Relaxed structures: Im-3m W(100) on Fm-3m SrO(100)

5 cells of W(100) on 4 of SrO(100), with [012] along [011]; the film is strained by +3.1% and +3.1% in the plane and −2.1% along its normal. The learned potential PET-MAD placed the film on the substrate, for up to three pairs of terminations. DFT then relaxed up to 6 Å on each side of the interface, with the rest of the substrate held and the rest of the film rigid, and the same atoms of each slab alone.

The interface (O28Sr28W40), relaxed in r2SCAN+rVV10:
96
Lattice="7.2816 0 0 0 7.2816 0 0 0 43.2" pbc="T T F"
Sr 0 0 7.446
Sr 3.64 0 7.446
Sr 0 3.641 7.446
Sr 3.64 3.641 7.446
O 1.819 1.816 7.517
O 5.46 1.816 7.517
O 1.819 5.457 7.517
O 5.46 5.457 7.517
O 3.639 0.001 9.997
O 7.28 0.001 9.997
Sr 1.821 1.822 9.996
Sr 5.462 1.822 9.996
O 3.639 3.642 9.997
O 7.28 3.642 9.997
Sr 1.821 5.463 9.996
Sr 5.462 5.463 9.996
Sr 0 0 12.577
Sr 3.641 0 12.577
O 1.82 1.82 12.577
O 5.461 1.82 12.577
Sr 0 3.641 12.577
Sr 3.641 3.641 12.577
O 1.82 5.461 12.577
O 5.461 5.461 12.577
O 0 0 15.152
O 3.641 0 15.152
Sr 1.82 1.82 15.152
Sr 5.461 1.82 15.152
O 0 3.641 15.152
O 3.641 3.641 15.152
Sr 1.82 5.461 15.152
Sr 5.461 5.461 15.152
Sr 0 0 17.726
Sr 3.641 0 17.726
O 1.82 1.82 17.726
O 5.461 1.82 17.726
Sr 0 3.641 17.726
Sr 3.641 3.641 17.726
O 1.82 5.461 17.726
O 5.461 5.461 17.726
O 3.647 3.643 20.234
Sr 1.827 1.812 20.289
Sr 5.468 1.82 20.292
O 7.278 3.637 20.302
Sr 1.817 5.447 20.288
Sr 5.456 5.459 20.287
O 3.643 7.275 20.298
O 7.28 7.277 20.294
Sr 3.66 3.636 22.748
Sr 7.274 7.222 22.818
O 1.968 1.808 22.861
O 5.492 1.928 22.907
Sr 0.024 3.607 22.878
O 1.785 5.326 22.887
O 5.34 5.497 22.931
Sr 3.627 7.275 22.862
W 2.359 1.68 25.017
W 5.639 2.347 25.049
W 1.734 4.841 25.05
W 4.805 5.582 25.062
W 0.16 0.271 25.589
W 3.698 3.658 26.48
W 4.956 0.619 26.632
W 6.636 5.076 26.607
W 2.355 6.568 26.63
W 0.728 2.474 26.674
W 0.024 0.042 28.223
W 2.911 1.535 28.198
W 5.801 2.925 28.193
W 1.532 4.462 28.219
W 4.436 5.779 28.212
W 5.103 0.748 29.712
W 0.743 2.237 29.707
W 3.67 3.659 29.702
W 6.588 5.11 29.725
W 2.23 6.598 29.716
W 0.024 0.033 31.296
W 2.937 1.489 31.296
W 5.849 2.946 31.296
W 1.48 4.402 31.296
W 4.393 5.858 31.296
W 5.122 0.762 32.795
W 0.752 2.218 32.795
W 3.665 3.675 32.795
W 6.578 5.131 32.795
W 2.209 6.587 32.795
W 0.026 0.034 34.432
W 2.939 1.491 34.432
W 5.852 2.947 34.432
W 1.483 4.403 34.432
W 4.395 5.86 34.432
W 5.126 0.761 35.744
W 0.757 2.217 35.744
W 3.67 3.673 35.744
W 6.583 5.13 35.744
W 2.214 6.586 35.744

The strained slab of Im-3m W(100) alone (W40), relaxed in r2SCAN+rVV10:
40
Lattice="7.2816 0 0 0 7.2816 0 0 0 24" pbc="T T F"
W 0.041 0.003 6.755
W 2.953 1.459 6.755
W 5.866 2.915 6.755
W 1.497 4.372 6.755
W 4.409 5.828 6.755
W 5.136 0.732 8.06
W 0.767 2.189 8.06
W 3.68 3.645 8.06
W 6.593 5.101 8.06
W 2.224 6.558 8.06
W 0.038 0.004 9.701
W 2.951 1.46 9.701
W 5.864 2.917 9.701
W 1.495 4.373 9.701
W 4.407 5.829 9.701
W 5.136 0.732 11.191
W 0.767 2.188 11.191
W 3.679 3.644 11.191
W 6.592 5.101 11.191
W 2.223 6.557 11.191
W 0.038 0.004 12.788
W 2.951 1.46 12.788
W 5.864 2.916 12.788
W 1.495 4.373 12.788
W 4.407 5.829 12.788
W 5.136 0.733 14.288
W 0.767 2.189 14.288
W 3.679 3.646 14.288
W 6.592 5.102 14.288
W 2.223 6.558 14.288
W 0.041 0.005 15.925
W 2.953 1.462 15.925
W 5.866 2.918 15.925
W 1.497 4.374 15.925
W 4.41 5.83 15.925
W 5.141 0.731 17.237
W 0.772 2.188 17.237
W 3.684 3.644 17.237
W 6.597 5.1 17.237
W 2.228 6.557 17.237
